Relaxed structures from a DFT study of Cl substituting for Al at the metastable form of the coincidence interface of Al3Sc(111) with N-terminated wurtzite AlN(000-1)

They can include metastable forms and reference structures, such as a clean host or a free molecule. Learned potentials proposed many of the starting structures, and made any amorphous part.

A periodic cell (Al132ClN52Sc27), relaxed in r2SCAN with the first 42 atoms held:
212
Lattice="11.5584 0 0 -5.7792 10.0099 0 0.3894 -1.8111 26.6901" pbc="T T T"
Al 9.42 2.101 21.526
N 1.853 -0.724 21.648
N 4.977 0.054 21.647
N 8.051 0.807 21.589
N -0.331 1.564 21.59
N 5.889 3.166 21.634
N -2.583 3.933 21.593
N 0.543 4.616 21.643
N 3.635 5.432 21.63
N -1.694 6.969 21.648
N 4.478 8.525 21.636
N 2.796 2.352 21.708
N 6.724 6.248 21.71
N 1.389 7.705 21.703
Al 0.049 -0.235 22.244
Al 3.196 0.533 22.243
Al 6.301 1.373 22.24
Al -1.216 5.163 22.246
Al 1.875 5.885 22.248
Al 4.902 6.737 22.244
Al -3.457 7.501 22.243
Al -0.384 8.271 22.239
Al 8.496 -0.977 22.255
Al 0.986 2.839 22.268
Al 4.128 3.683 22.251
Al 7.207 4.435 22.262
Al 2.168 -0.406 24.785
Al 5.074 -0.422 24.788
Al 5.026 4.549 24.825
Al 2.16 4.64 24.823
Al -2.169 7.077 24.792
Al 3.672 7.075 24.819
Al 8.001 -0.41 24.886
Al 10.89 -0.394 24.856
Al 6.504 2.029 24.861
Al 0.692 2.117 24.888
Sc 3.564 2.085 24.885
Al 7.94 4.536 24.891
Al -0.761 4.61 24.861
Sc 6.538 7.043 24.883
Sc 0.753 7.132 24.888
Sc 9.395 2.08 24.975
Al 3.225 2.224 0.534
Al 4.664 4.72 0.518
Al 1.764 4.756 0.537
Al 0.319 7.242 0.518
Al 6.096 7.215 0.535
Al -3.998 9.749 0.533
Al -1.126 9.738 0.531
Al 1.804 9.736 0.533
Al 4.682 9.745 0.515
Sc 6.118 2.198 0.571
Al 9.023 2.22 0.57
Sc 0.357 2.256 0.575
Al 7.536 4.72 0.569
Al -1.117 4.756 0.572
Sc -2.592 7.246 0.576
Sc 3.222 7.237 0.577
Al 0.332 0.574 2.917
Sc 3.214 0.565 2.912
Al 6.109 0.56 2.904
Sc 9.006 0.557 2.906
Al -1.112 3.074 2.934
Al 1.77 3.077 2.915
Al 4.655 3.068 2.908
Al 7.554 3.068 2.926
Al -2.571 5.578 2.936
Sc 0.327 5.584 2.912
Al 3.212 5.578 2.921
Sc 6.092 5.572 2.906
Al -4.017 8.074 2.913
Al -1.127 8.074 2.914
Al 1.776 8.072 2.916
Al 4.66 8.067 2.92
Al 1.75 1.408 5.282
Al 4.656 1.408 5.254
Al 7.556 1.398 5.259
Al 10.442 1.404 5.282
Al 0.32 3.922 5.291
Sc 3.204 3.913 5.274
Al 6.091 3.93 5.267
Sc 8.988 3.917 5.323
Al -1.116 6.41 5.297
Al 1.767 6.415 5.3
Al 4.651 6.41 5.301
Al 7.535 6.416 5.29
Al -2.577 8.899 5.272
Sc 0.322 8.906 5.255
Al 3.217 8.899 5.287
Sc 6.1 8.909 5.277
Al 4.594 -0.25 7.613
Al 7.515 -0.267 7.611
Al 10.444 -0.235 7.648
Al 3.193 2.195 7.62
Al 8.996 2.238 7.635
Sc 6.125 2.263 7.552
Al 4.663 4.746 7.65
Al 1.783 -0.215 7.662
Sc 0.289 2.297 7.671
Al 1.785 4.745 7.67
Al -1.143 4.76 7.719
Al 7.509 4.788 7.677
Sc -2.594 7.235 7.656
Al 0.303 7.266 7.656
Sc 3.207 7.255 7.723
Al 6.104 7.281 7.693
Al 5.974 0.439 9.762
Al 4.582 2.744 9.832
Al 0.406 0.645 9.92
Al 7.655 3.071 9.894
Sc 8.926 0.583 9.992
Al 1.939 3.002 10.028
Sc 0.392 5.547 10.047
Al -1.209 8.146 9.959
Al 4.676 8.189 10.04
Al -4.031 8.313 10.037
Al 3.251 5.541 10.061
Al -2.555 5.591 10.119
Sc 6.093 5.626 10.098
Al -1.132 3.131 10.234
Al 1.64 8.139 10.172
Sc 3.276 0.488 12.014
Cl 6.441 3.891 12.095
Sc 6.468 1.335 12.3
Sc 3.807 3.833 12.284
Al -3.134 7.402 12.349
Sc 0.142 -0.626 12.354
Al 9.677 1.691 12.438
Al 0.773 2.533 12.372
Al -1.08 5.472 12.391
Al 1.822 6.221 12.417
Al 4.527 6.766 12.411
Al -0.257 8.397 12.443
Al 2.883 8.976 12.454
N 3.202 0.541 14.192
N 9.434 2.075 14.316
N 0.968 2.851 14.285
N -1.241 5.148 14.268
N 1.847 5.957 14.342
N 4.965 6.705 14.318
N -3.463 7.457 14.266
N 8.524 -0.97 14.409
N 0.102 -0.265 14.421
N 6.346 1.349 14.382
N 4.068 3.637 14.351
N -0.344 8.218 14.363
Al 1.913 -0.747 14.846
Al 4.98 0.048 14.801
Al 2.757 2.318 14.819
N 7.221 4.409 14.838
Al 0.538 4.643 14.838
Al 8.099 0.824 14.931
Al -0.346 1.546 14.878
Al 5.861 3.144 14.932
Al -2.574 3.873 14.9
Al 3.634 5.43 14.888
Al 6.753 6.198 14.883
Al -1.691 6.947 14.861
Al 1.419 7.745 14.909
Al 4.521 8.488 14.912
N 1.903 -0.733 16.75
N 4.963 0.025 16.731
N 2.743 2.326 16.729
N 0.55 4.65 16.744
N 8.101 0.824 16.839
N -0.354 1.568 16.8
N 5.801 3.08 16.827
N -2.485 3.851 16.837
N 3.638 5.433 16.783
N 6.728 6.301 16.794
N -1.698 6.949 16.758
N 1.411 7.733 16.792
N 4.512 8.502 16.8
Al 7.196 4.425 17.077
Al 8.522 -1.003 17.318
Al 0.107 -0.248 17.27
Al 3.206 0.553 17.301
Al 6.274 1.319 17.297
Al 0.996 2.857 17.29
Al 4.062 3.619 17.309
Al -1.211 5.169 17.313
Al 1.862 5.939 17.313
Al 4.972 6.719 17.338
Al -3.469 7.488 17.324
Al -0.372 8.251 17.294
Al 9.447 2.088 17.378
N 7.184 4.445 19.125
N 8.504 -1.02 19.212
N 0.1 -0.25 19.179
N 3.194 0.558 19.209
N 6.276 1.322 19.196
N 1.015 2.859 19.192
N 4.072 3.636 19.212
N -1.215 5.199 19.203
N 1.853 5.934 19.212
N 4.959 6.716 19.23
N -3.461 7.486 19.224
N -0.365 8.26 19.205
N 9.428 2.086 19.357
Al 1.872 -0.738 19.748
Al 4.964 0.043 19.749
Al 8.002 0.742 19.688
Al -0.252 1.54 19.689
Al 5.878 3.156 19.705
Al -2.621 4.003 19.66
Al 3.634 5.427 19.743
Al 6.739 6.211 19.747
Al 4.513 8.505 19.745
Al 2.785 2.352 19.779
Al 0.543 4.643 19.755
Al -1.687 6.981 19.751
Al 1.396 7.71 19.769

A periodic cell (Al133N52Sc27), relaxed in r2SCAN with the first 42 atoms held:
212
Lattice="11.5584 0 0 -5.7792 10.0099 0 0.3894 -1.8111 26.6901" pbc="T T T"
Al 9.42 2.101 21.526
N 1.853 -0.724 21.648
N 4.977 0.054 21.647
N 8.051 0.807 21.589
N -0.331 1.564 21.59
N 5.889 3.166 21.634
N -2.583 3.933 21.593
N 0.543 4.616 21.643
N 3.635 5.432 21.63
N -1.694 6.969 21.648
N 4.478 8.525 21.636
N 2.796 2.352 21.708
N 6.724 6.248 21.71
N 1.389 7.705 21.703
Al 0.049 -0.235 22.244
Al 3.196 0.533 22.243
Al 6.301 1.373 22.24
Al -1.216 5.163 22.246
Al 1.875 5.885 22.248
Al 4.902 6.737 22.244
Al -3.457 7.501 22.243
Al -0.384 8.271 22.239
Al 8.496 -0.977 22.255
Al 0.986 2.839 22.268
Al 4.128 3.683 22.251
Al 7.207 4.435 22.262
Al 2.168 -0.406 24.785
Al 5.074 -0.422 24.788
Al 5.026 4.549 24.825
Al 2.16 4.64 24.823
Al -2.169 7.077 24.792
Al 3.672 7.075 24.819
Al 8.001 -0.41 24.886
Al 10.89 -0.394 24.856
Al 6.504 2.029 24.861
Al 0.692 2.117 24.888
Sc 3.564 2.085 24.885
Al 7.94 4.536 24.891
Al -0.761 4.61 24.861
Sc 6.538 7.043 24.883
Sc 0.753 7.132 24.888
Sc 9.395 2.08 24.975
Al 3.238 2.216 0.539
Al 1.778 4.746 0.544
Al 4.675 4.709 0.524
Al 0.331 7.235 0.522
Al 6.109 7.206 0.54
Al -3.986 9.739 0.537
Al -1.113 9.731 0.537
Al 1.814 9.727 0.537
Al 4.693 9.736 0.52
Sc 0.369 2.247 0.578
Sc 6.131 2.189 0.575
Al 9.033 2.213 0.574
Al -1.106 4.746 0.578
Al 7.549 4.71 0.577
Sc -2.579 7.236 0.579
Sc 3.234 7.228 0.578
Al 6.129 0.547 2.918
Sc 9.025 0.542 2.912
Al 0.353 0.56 2.926
Sc 3.237 0.551 2.921
Al 4.681 3.048 2.925
Al 7.572 3.049 2.943
Al -1.091 3.058 2.946
Al 1.797 3.061 2.922
Al -2.549 5.561 2.948
Sc 0.351 5.567 2.92
Al 3.235 5.557 2.931
Sc 6.115 5.552 2.919
Al -3.995 8.057 2.919
Al -1.105 8.059 2.923
Al 1.797 8.057 2.923
Al 4.681 8.05 2.923
Al 1.791 1.383 5.293
Al 4.694 1.382 5.288
Al 7.583 1.378 5.287
Al 10.465 1.381 5.294
Al 0.355 3.898 5.302
Sc 3.241 3.882 5.3
Al 6.127 3.893 5.297
Sc 9.018 3.89 5.349
Al -1.09 6.384 5.308
Al 1.797 6.387 5.309
Al 4.685 6.383 5.31
Al 7.562 6.385 5.306
Al -2.548 8.872 5.283
Sc 0.353 8.881 5.27
Al 3.243 8.881 5.29
Sc 6.126 8.886 5.277
Al 4.63 -0.296 7.635
Al 7.551 -0.296 7.63
Al 10.474 -0.262 7.645
Sc 6.186 2.224 7.63
Al 1.823 -0.246 7.651
Al 3.279 2.163 7.698
Al 9.034 2.24 7.698
Sc 0.352 2.266 7.657
Al -1.091 4.724 7.717
Al 1.829 4.712 7.69
Al 4.703 4.701 7.682
Al 7.574 4.733 7.723
Sc -2.573 7.189 7.68
Al 0.328 7.225 7.668
Sc 3.241 7.226 7.714
Al 6.129 7.271 7.685
Al 5.965 0.348 9.824
Al 0.44 0.628 9.894
Sc 8.942 0.542 9.989
Al 4.734 2.809 9.996
Al 2.013 2.973 10.04
Al -1.195 8.081 9.98
Al -4.004 8.324 10.037
Al -1.082 3.072 10.143
Sc 0.406 5.492 10.061
Al 3.276 5.524 10.07
Sc 6.133 5.662 10.07
Al 1.672 8.075 10.137
Al 4.663 8.153 10.071
Al 7.701 3.105 10.178
Al -2.541 5.542 10.16
Sc 3.23 0.471 11.986
Sc 0.102 -0.572 12.329
Sc 6.365 1.482 12.298
Al 0.744 2.575 12.343
Sc 3.747 3.822 12.337
Al 9.579 1.781 12.392
Al 6.784 4.421 12.426
Al -1.064 5.544 12.394
Al 1.853 6.242 12.409
Al 4.709 6.621 12.409
Al -3.208 7.359 12.351
Al -0.218 8.429 12.422
Al 2.85 8.982 12.431
N 3.185 0.556 14.185
N 9.404 2.097 14.295
N 0.946 2.868 14.277
N 7.193 4.436 14.304
N -1.25 5.175 14.27
N 1.833 5.978 14.343
N -3.48 7.473 14.281
N -0.353 8.249 14.349
N 8.524 -0.964 14.392
N 0.079 -0.244 14.407
N 6.323 1.349 14.389
N 4.021 3.658 14.398
N 4.953 6.721 14.357
Al 1.889 -0.727 14.826
Al 4.957 0.06 14.798
Al -0.371 1.567 14.849
Al 2.722 2.32 14.825
Al 5.823 3.147 14.84
Al -2.592 3.897 14.815
Al 0.528 4.661 14.826
Al 6.737 6.228 14.845
Al -1.698 6.979 14.842
Al 8.081 0.825 14.901
Al 3.605 5.459 14.893
Al 1.408 7.764 14.893
Al 4.509 8.502 14.901
N 1.881 -0.732 16.738
N 4.95 0.049 16.728
N 2.734 2.331 16.732
N 0.524 4.659 16.736
N 6.744 6.22 16.746
N -1.705 6.971 16.744
N 8.094 0.83 16.816
N -0.379 1.594 16.78
N 5.852 3.15 16.75
N -2.587 3.893 16.754
N 3.618 5.448 16.788
N 1.401 7.748 16.782
N 4.513 8.505 16.793
Al 8.517 -0.996 17.308
Al 0.09 -0.229 17.26
Al 3.19 0.555 17.299
Al 6.275 1.345 17.258
Al 9.417 2.111 17.34
Al 0.982 2.871 17.283
Al 4.064 3.636 17.272
Al 7.178 4.429 17.279
Al -1.243 5.186 17.277
Al 1.842 5.952 17.309
Al 4.967 6.715 17.314
Al -3.477 7.485 17.298
Al -0.378 8.269 17.288
N 8.499 -1.011 19.203
N 0.092 -0.238 19.17
N 3.186 0.56 19.204
N 6.268 1.341 19.169
N 1.009 2.866 19.184
N 4.08 3.636 19.187
N 7.178 4.448 19.183
N -1.234 5.198 19.176
N 1.845 5.94 19.208
N 4.966 6.72 19.212
N -3.477 7.485 19.204
N -0.371 8.266 19.199
N 9.418 2.107 19.33
Al 1.863 -0.733 19.746
Al 4.958 0.049 19.744
Al 7.995 0.752 19.681
Al -0.259 1.549 19.684
Al 5.858 3.146 19.735
Al -2.611 4.005 19.692
Al 3.631 5.43 19.736
Al -1.695 6.986 19.745
Al 4.508 8.513 19.741
Al 2.78 2.357 19.773
Al 0.535 4.648 19.751
Al 6.729 6.234 19.778
Al 1.391 7.717 19.771

A periodic cell (Al132ClN52Sc27), relaxed in r2SCAN with the first 42 atoms held:
212
Lattice="11.5584 0 0 -5.7792 10.0099 0 0.3894 -1.8111 26.6901" pbc="T T T"
Al 9.42 2.101 21.526
N 1.853 -0.724 21.648
N 4.977 0.054 21.647
N 8.051 0.807 21.589
N -0.331 1.564 21.59
N 5.889 3.166 21.634
N -2.583 3.933 21.593
N 0.543 4.616 21.643
N 3.635 5.432 21.63
N -1.694 6.969 21.648
N 4.478 8.525 21.636
N 2.796 2.352 21.708
N 6.724 6.248 21.71
N 1.389 7.705 21.703
Al 0.049 -0.235 22.244
Al 3.196 0.533 22.243
Al 6.301 1.373 22.24
Al -1.216 5.163 22.246
Al 1.875 5.885 22.248
Al 4.902 6.737 22.244
Al -3.457 7.501 22.243
Al -0.384 8.271 22.239
Al 8.496 -0.977 22.255
Al 0.986 2.839 22.268
Al 4.128 3.683 22.251
Al 7.207 4.435 22.262
Al 2.168 -0.406 24.785
Al 5.074 -0.422 24.788
Al 5.026 4.549 24.825
Al 2.16 4.64 24.823
Al -2.169 7.077 24.792
Al 3.672 7.075 24.819
Al 8.001 -0.41 24.886
Al 10.89 -0.394 24.856
Al 6.504 2.029 24.861
Al 0.692 2.117 24.888
Sc 3.564 2.085 24.885
Al 7.94 4.536 24.891
Al -0.761 4.61 24.861
Sc 6.538 7.043 24.883
Sc 0.753 7.132 24.888
Sc 9.395 2.08 24.975
Al 3.231 2.223 0.534
Al 4.668 4.718 0.519
Al 1.77 4.756 0.539
Al 0.324 7.243 0.519
Al 6.102 7.212 0.535
Al -3.993 9.747 0.534
Al -1.12 9.738 0.533
Al 1.806 9.735 0.536
Al 4.685 9.744 0.516
Sc 6.123 2.196 0.569
Al 9.027 2.22 0.57
Sc 0.363 2.255 0.576
Al 7.542 4.718 0.572
Al -1.113 4.756 0.574
Sc -2.586 7.246 0.581
Sc 3.227 7.237 0.58
Al 0.342 0.572 2.917
Sc 3.223 0.566 2.914
Al 6.115 0.561 2.912
Sc 9.015 0.557 2.907
Al -1.104 3.075 2.932
Al 1.784 3.079 2.912
Al 4.666 3.064 2.909
Al 7.565 3.066 2.923
Al -2.56 5.577 2.939
Sc 0.335 5.585 2.915
Al 3.221 5.577 2.925
Sc 6.103 5.568 2.915
Al -4.005 8.072 2.919
Al -1.116 8.076 2.921
Al 1.783 8.072 2.924
Al 4.668 8.067 2.922
Al 1.771 1.406 5.278
Al 4.668 1.402 5.277
Al 7.563 1.4 5.266
Al 10.446 1.398 5.284
Al 0.338 3.92 5.284
Sc 3.222 3.909 5.274
Al 6.112 3.917 5.272
Sc 9.002 3.913 5.31
Al -1.111 6.412 5.308
Al 1.775 6.412 5.309
Al 4.665 6.41 5.299
Al 7.545 6.412 5.309
Al -2.564 8.896 5.282
Sc 0.333 8.906 5.272
Al 3.224 8.901 5.282
Sc 6.106 8.906 5.268
Al 10.456 -0.251 7.646
Al 1.809 -0.224 7.631
Al 4.614 -0.249 7.634
Al 7.536 -0.235 7.619
Sc 0.321 2.281 7.626
Sc 6.15 2.269 7.582
Al 9.014 2.259 7.65
Al 4.713 4.741 7.614
Al 3.242 2.206 7.67
Al 1.774 4.74 7.667
Al -1.1 4.761 7.701
Al 7.564 4.762 7.695
Sc -2.576 7.23 7.702
Al 0.303 7.257 7.677
Sc 3.214 7.263 7.718
Al 6.112 7.29 7.69
Al 5.968 0.473 9.79
Al 0.44 0.659 9.868
Al 3.343 5.469 9.873
Sc 8.974 0.62 9.993
Al 4.675 2.852 9.982
Al 1.958 2.98 9.982
Al 1.596 8.221 10.03
Al -4.027 8.351 10.02
Al -1.102 3.114 10.097
Al 7.638 3.1 10.092
Al -2.548 5.61 10.144
Sc 0.384 5.552 10.092
Sc 6.125 5.597 10.101
Al -1.249 8.127 10.097
Al 4.568 8.135 10.134
Sc 3.189 0.484 11.999
Cl 2.059 5.886 12.072
Sc 0.023 -0.467 12.317
Sc 6.301 1.584 12.298
Al 0.708 2.569 12.332
Sc 3.634 3.932 12.296
Al 8.438 -0.717 12.418
Al 9.299 2.178 12.431
Al 7.445 4.479 12.437
Al -1.404 4.854 12.416
Al 5.178 6.64 12.443
Al -3.522 7.305 12.36
Al -0.101 8.67 12.375
N 3.187 0.543 14.174
N 0.949 2.855 14.262
N 4.065 3.654 14.323
N -1.218 5.151 14.311
N 4.96 6.693 14.338
N -3.441 7.441 14.286
N -0.329 8.237 14.252
N 2.742 9.026 14.327
N 0.067 -0.251 14.388
N 6.316 1.38 14.387
N 9.413 2.079 14.381
N 7.198 4.413 14.364
Al 1.889 -0.745 14.804
Al 4.966 0.052 14.785
Al 2.74 2.322 14.803
Al -1.644 6.957 14.815
Al 8.077 0.822 14.91
Al -0.373 1.557 14.877
Al 5.836 3.164 14.895
Al -2.576 3.88 14.885
Al 0.544 4.646 14.909
N 1.869 5.936 14.879
Al 6.762 6.201 14.88
Al 1.416 7.727 14.912
Al 4.498 8.484 14.888
Al 3.637 5.433 14.982
N 1.883 -0.742 16.722
N 4.948 0.045 16.713
N 2.746 2.335 16.719
N -1.678 6.97 16.732
N 8.096 0.822 16.822
N -0.369 1.565 16.8
N 5.859 3.133 16.784
N -2.593 3.886 16.808
N 0.468 4.579 16.814
N 6.766 6.221 16.766
N 1.384 7.829 16.81
N 4.51 8.486 16.78
N 3.727 5.404 16.861
Al 1.85 5.943 17.098
Al 8.517 -0.993 17.331
Al 0.093 -0.251 17.262
Al 3.19 0.552 17.285
Al 6.281 1.326 17.268
Al 9.424 2.099 17.348
Al 0.985 2.843 17.313
Al 4.083 3.613 17.326
Al 7.18 4.423 17.305
Al -1.245 5.177 17.309
Al 4.994 6.709 17.349
Al -3.449 7.484 17.294
Al -0.373 8.278 17.308
N 1.852 5.939 19.142
N 8.513 -1.01 19.219
N 0.096 -0.249 19.172
N 3.189 0.553 19.197
N 6.272 1.331 19.176
N 1.02 2.845 19.207
N 4.083 3.615 19.221
N 7.175 4.446 19.202
N -1.24 5.204 19.201
N 4.979 6.727 19.236
N -3.468 7.484 19.203
N -0.376 8.267 19.214
N 9.421 2.1 19.34
Al 1.868 -0.738 19.742
Al 4.959 0.044 19.747
Al 8 0.746 19.685
Al -0.256 1.54 19.687
Al 5.86 3.138 19.742
Al -2.608 4.003 19.692
Al 0.554 4.658 19.719
Al 3.616 5.433 19.708
Al 1.4 7.694 19.739
Al 4.513 8.51 19.749
Al 2.782 2.344 19.784
Al 6.736 6.235 19.782
Al -1.691 6.986 19.751

A periodic cell (Al132ClN52Sc27), relaxed in r2SCAN with the first 42 atoms held:
212
Lattice="11.5584 0 0 -5.7792 10.0099 0 0.3894 -1.8111 26.6901" pbc="T T T"
Al 9.42 2.101 21.526
N 1.853 -0.724 21.648
N 4.977 0.054 21.647
N 8.051 0.807 21.589
N -0.331 1.564 21.59
N 5.889 3.166 21.634
N -2.583 3.933 21.593
N 0.543 4.616 21.643
N 3.635 5.432 21.63
N -1.694 6.969 21.648
N 4.478 8.525 21.636
N 2.796 2.352 21.708
N 6.724 6.248 21.71
N 1.389 7.705 21.703
Al 0.049 -0.235 22.244
Al 3.196 0.533 22.243
Al 6.301 1.373 22.24
Al -1.216 5.163 22.246
Al 1.875 5.885 22.248
Al 4.902 6.737 22.244
Al -3.457 7.501 22.243
Al -0.384 8.271 22.239
Al 8.496 -0.977 22.255
Al 0.986 2.839 22.268
Al 4.128 3.683 22.251
Al 7.207 4.435 22.262
Al 2.168 -0.406 24.785
Al 5.074 -0.422 24.788
Al 5.026 4.549 24.825
Al 2.16 4.64 24.823
Al -2.169 7.077 24.792
Al 3.672 7.075 24.819
Al 8.001 -0.41 24.886
Al 10.89 -0.394 24.856
Al 6.504 2.029 24.861
Al 0.692 2.117 24.888
Sc 3.564 2.085 24.885
Al 7.94 4.536 24.891
Al -0.761 4.61 24.861
Sc 6.538 7.043 24.883
Sc 0.753 7.132 24.888
Sc 9.395 2.08 24.975
Al 3.223 2.221 0.533
Al 4.663 4.717 0.517
Al 1.761 4.754 0.535
Al 0.315 7.241 0.515
Al 6.093 7.21 0.534
Al -4 9.746 0.531
Al -1.129 9.737 0.53
Al 1.799 9.734 0.533
Al 4.677 9.743 0.513
Sc 6.115 2.195 0.57
Al 9.017 2.218 0.568
Sc 0.354 2.254 0.574
Al 7.534 4.716 0.571
Al -1.121 4.755 0.57
Sc -2.595 7.244 0.576
Sc 3.219 7.235 0.574
Al 0.325 0.57 2.909
Sc 3.21 0.564 2.907
Al 6.102 0.56 2.91
Sc 8.996 0.553 2.904
Al -1.124 3.074 2.927
Al 1.77 3.076 2.909
Al 4.652 3.062 2.911
Al 7.547 3.063 2.928
Al -2.577 5.574 2.936
Sc 0.321 5.582 2.903
Al 3.206 5.573 2.921
Sc 6.088 5.562 2.912
Al -4.022 8.068 2.907
Al -1.132 8.072 2.911
Al 1.766 8.072 2.91
Al 4.653 8.061 2.91
Sc 6.086 8.896 5.248
Al 1.753 1.4 5.266
Al 4.652 1.398 5.273
Al 7.546 1.393 5.275
Al 10.421 1.394 5.269
Al 0.313 3.92 5.263
Sc 3.203 3.898 5.278
Al 6.085 3.917 5.285
Sc 8.974 3.908 5.322
Al -1.127 6.406 5.294
Al 1.754 6.412 5.286
Al 4.646 6.4 5.3
Al 7.52 6.406 5.292
Al -2.588 8.892 5.264
Sc 0.311 8.906 5.26
Al 3.2 8.89 5.27
Al 4.577 -0.252 7.632
Al 7.517 -0.256 7.629
Al 10.394 -0.252 7.592
Al 1.776 -0.231 7.596
Sc 0.291 2.296 7.597
Sc 6.125 2.253 7.587
Al 1.734 4.781 7.61
Al 3.214 2.195 7.687
Al 8.984 2.264 7.691
Al 4.644 4.727 7.677
Al -1.159 4.764 7.687
Al 7.508 4.774 7.703
Sc -2.613 7.234 7.666
Sc 3.177 7.241 7.694
Al 0.273 7.283 7.656
Al 6.074 7.282 7.683
Al 0.298 0.579 9.723
Al 5.927 0.398 9.813
Al 1.828 3.138 9.839
Sc 8.949 0.601 10.05
Al 4.672 2.861 9.966
Sc 0.298 5.625 10.023
Al 4.606 8.161 10.027
Al -4.044 8.369 10.026
Al 7.59 3.105 10.066
Al -2.597 5.591 10.102
Al 3.205 5.557 10.076
Sc 6.084 5.645 10.135
Al -1.291 8.127 10.067
Al 1.655 8.127 10.1
Al -1.072 3.108 10.168
Sc 3.367 0.274 12.03
Cl 1.698 2.195 12.087
Sc 0.027 -0.506 12.247
Sc 6.332 1.513 12.292
Sc 3.646 3.848 12.314
Al -3.431 7.276 12.336
Al 9.229 2.254 12.418
Al 7.471 4.485 12.437
Al -1.247 4.977 12.402
Al 1.808 6.24 12.423
Al 4.676 6.704 12.438
Al -0.087 8.419 12.409
Al 2.842 8.986 12.455
N 3.231 0.514 14.215
N 0.089 -0.221 14.34
N 9.44 2.091 14.348
N 4.07 3.636 14.34
N -1.215 5.154 14.327
N 1.852 5.95 14.345
N -3.461 7.442 14.262
N -0.332 8.217 14.313
N 8.526 -0.962 14.401
N 6.33 1.367 14.377
N 7.206 4.418 14.355
N 4.951 6.706 14.366
Al 1.891 -0.735 14.811
Al 4.988 0.036 14.813
N 0.982 2.849 14.829
Al -1.668 6.95 14.84
Al 8.101 0.834 14.905
Al -0.354 1.573 14.933
Al 2.759 2.294 14.903
Al 5.851 3.158 14.887
Al -2.559 3.884 14.88
Al 0.548 4.645 14.921
Al 3.62 5.433 14.907
Al 6.736 6.204 14.853
Al 1.428 7.741 14.903
Al 4.529 8.514 14.886
N 1.879 -0.738 16.731
N 4.985 0.022 16.736
N -1.701 6.979 16.746
N 8.088 0.827 16.825
N 2.851 2.301 16.802
N 5.875 3.147 16.779
N -2.57 3.89 16.81
N 0.523 4.737 16.824
N 3.632 5.424 16.798
N 6.752 6.218 16.754
N 1.42 7.746 16.788
N 4.525 8.494 16.784
N -0.422 1.526 16.866
Al 1 2.862 17.093
Al 8.53 -0.994 17.306
Al 0.091 -0.25 17.298
Al 3.22 0.529 17.314
Al 6.285 1.333 17.276
Al 4.096 3.624 17.324
Al 7.196 4.43 17.297
Al -1.234 5.202 17.314
Al 1.858 5.959 17.343
Al 4.974 6.708 17.312
Al -3.47 7.487 17.299
Al -0.359 8.254 17.301
Al 9.414 2.095 17.375
N 1.02 2.862 19.133
N 8.508 -1.011 19.206
N 0.101 -0.257 19.198
N 3.196 0.537 19.219
N 6.271 1.336 19.183
N 4.096 3.641 19.221
N 7.18 4.45 19.198
N -1.236 5.204 19.206
N 1.867 5.948 19.234
N 4.971 6.719 19.214
N -3.47 7.481 19.208
N -0.36 8.258 19.21
N 9.409 2.106 19.358
Al 4.963 0.042 19.748
Al 8 0.749 19.684
Al -0.244 1.559 19.651
Al 2.769 2.353 19.742
Al 5.865 3.144 19.742
Al -2.607 4.005 19.694
Al 0.549 4.628 19.722
Al 3.641 5.431 19.744
Al -1.69 6.983 19.75
Al 4.514 8.509 19.744
Al 1.869 -0.74 19.751
Al 6.734 6.234 19.775
Al 1.402 7.715 19.775
